Relaxed point defects in CuAlBr4 (Pna21)

Each is one defect in a periodic cell, named by the atoms that it adds and removes. Nearby atoms may have rearranged, and its site needn't be the most stable one. Unless it was free, the lattice is the bulk crystal's, which may come from another functional.

Se in place of one Br atom (Al8Br31Cu8Se, charge -1), relaxed in r2SCAN+rVV10:
48
Lattice="0 7.8786 -6.3917 0 7.8786 6.3917 13.3086 0 0" pbc="T T T"
Br 8.88 7.997 -4.801
Br 5.626 9.754 -4.788
Se 2.297 7.732 -4.613
Al 1.258 9.643 -4.063
Cu 11.253 7.993 -4.01
Al 7.79 9.882 -4.006
Br 7.824 9.84 -1.68
Br 1.128 9.94 -1.691
Br 11.093 4.044 -1.616
Br 1.012 5.823 -1.584
Br 7.661 5.972 -1.616
Br 4.458 7.768 -1.586
Br 11.091 7.864 -1.558
Br 11.096 11.964 -1.629
Br 4.441 3.931 -1.534
Br 4.457 11.79 -1.535
Cu 2.078 7.906 -0.858
Cu 8.785 3.991 -0.766
Al 5.486 5.864 -0.8
Al 12.159 5.95 -0.81
Cu 8.796 11.893 -0.775
Al 5.477 13.748 -0.833
Al 12.184 13.859 -0.82
Br 5.505 5.886 1.515
Br 12.114 5.906 1.51
Br 5.571 13.771 1.485
Br 12.111 13.765 1.493
Br 12.32 2.095 1.595
Br 2.163 3.844 1.58
Br 2.213 7.883 1.596
Br 8.863 7.997 1.577
Br 5.625 9.79 1.591
Br 12.299 9.923 1.568
Br 2.192 11.731 1.565
Br 8.854 3.934 1.663
Br 8.875 11.803 1.663
Cu 4.426 3.858 2.407
Cu 11.188 7.953 2.448
Al 1.175 9.805 2.364
Al 7.793 9.888 2.387
Cu 4.485 11.804 2.424
Br 0.999 5.917 4.708
Br 4.408 7.719 4.716
Br 1.188 9.846 4.67
Br 7.797 9.83 4.707
Br 7.662 5.982 4.756
Br 11.074 7.902 4.87
Cu 2.074 7.887 5.912

Se in place of one Br atom (Al8Br31Cu8Se, charge +1), loosely relaxed in r2SCAN+rVV10:
48
Lattice="0 7.8786 -6.3917 0 7.8786 6.3917 13.3086 0 0" pbc="T T T"
Br 12.422 6.075 -4.863
Br 8.836 7.953 -4.807
Br 5.643 9.767 -4.797
Se 2.087 7.59 -4.682
Cu 11.11 7.947 -3.975
Al 1.164 9.66 -4.017
Al 7.818 9.882 -3.994
Br 7.843 9.844 -1.672
Br 1.155 9.86 -1.683
Br 11.084 4.059 -1.644
Br 0.999 5.802 -1.56
Br 7.667 6 -1.616
Br 4.433 7.772 -1.644
Br 4.442 3.938 -1.536
Br 11.082 7.886 -1.52
Br 4.444 11.799 -1.533
Br 11.148 11.964 -1.479
Cu 8.788 4.003 -0.772
Al 5.493 5.872 -0.819
Al 12.125 5.95 -0.791
Cu 2.123 7.817 -0.772
Cu 8.787 11.892 -0.763
Al 5.485 13.733 -0.806
Al 12.241 13.894 -0.819
Br 2.264 3.668 1.537
Br 5.503 5.935 1.503
Br 12.104 5.877 1.529
Br 5.451 13.838 1.514
Br 12.279 2.057 1.614
Br 8.868 8.01 1.59
Br 5.642 9.785 1.584
Br 12.32 9.899 1.622
Br 2.228 11.626 1.556
Br 8.874 3.932 1.67
Br 2.23 7.814 1.653
Br 8.867 11.854 1.681
Cu 4.527 3.901 2.42
Al 1.187 9.739 2.421
Al 7.812 9.912 2.397
Cu 4.528 11.785 2.418
Cu 11.173 7.933 2.46
Br 1.063 5.888 4.661
Br 4.432 7.756 4.738
Br 1.232 9.788 4.728
Br 7.803 9.839 4.717
Br 7.655 5.999 4.791
Br 11.1 7.908 4.9
Cu 2.262 7.699 5.87

Se in place of one Br atom (Al8Br31Cu8Se, atomic moments summing to 0.7 μB), relaxed in r2SCAN+rVV10:
48
Lattice="0 7.8786 -6.3917 0 7.8786 6.3917 13.3086 0 0" pbc="T T T"
Br 8.877 7.975 -4.804
Br 5.644 9.751 -4.801
Se 2.205 7.693 -4.64
Al 1.186 9.714 -4.011
Al 7.817 9.872 -3.997
Cu 11.194 7.943 -3.949
Br 7.834 9.831 -1.676
Br 1.153 9.893 -1.672
Br 11.098 4.037 -1.607
Br 1.023 5.813 -1.574
Br 7.674 5.986 -1.611
Br 4.452 7.774 -1.609
Br 11.109 11.943 -1.599
Br 4.45 3.94 -1.534
Br 11.106 7.869 -1.517
Br 4.454 11.787 -1.525
Cu 8.782 3.993 -0.759
Al 5.503 5.87 -0.808
Al 12.156 5.934 -0.792
Cu 2.115 7.848 -0.79
Cu 8.784 11.887 -0.761
Al 5.498 13.726 -0.815
Al 12.172 13.847 -0.811
Br 5.495 5.922 1.511
Br 12.141 5.882 1.526
Br 5.524 13.808 1.501
Br 12.201 13.784 1.511
Br 12.302 2.042 1.595
Br 2.237 3.762 1.567
Br 2.223 7.858 1.642
Br 8.876 8.001 1.577
Br 5.649 9.785 1.581
Br 12.307 9.917 1.612
Br 2.219 11.685 1.588
Br 8.862 3.931 1.671
Br 8.88 11.832 1.67
Cu 4.523 3.877 2.431
Cu 11.187 7.929 2.448
Al 1.175 9.779 2.401
Al 7.818 9.898 2.388
Cu 4.532 11.783 2.428
Br 1.022 5.895 4.715
Br 4.4 7.723 4.737
Br 1.217 9.805 4.716
Br 7.806 9.833 4.707
Br 7.66 5.99 4.761
Br 11.087 7.89 4.879
Cu 2.193 7.744 5.901
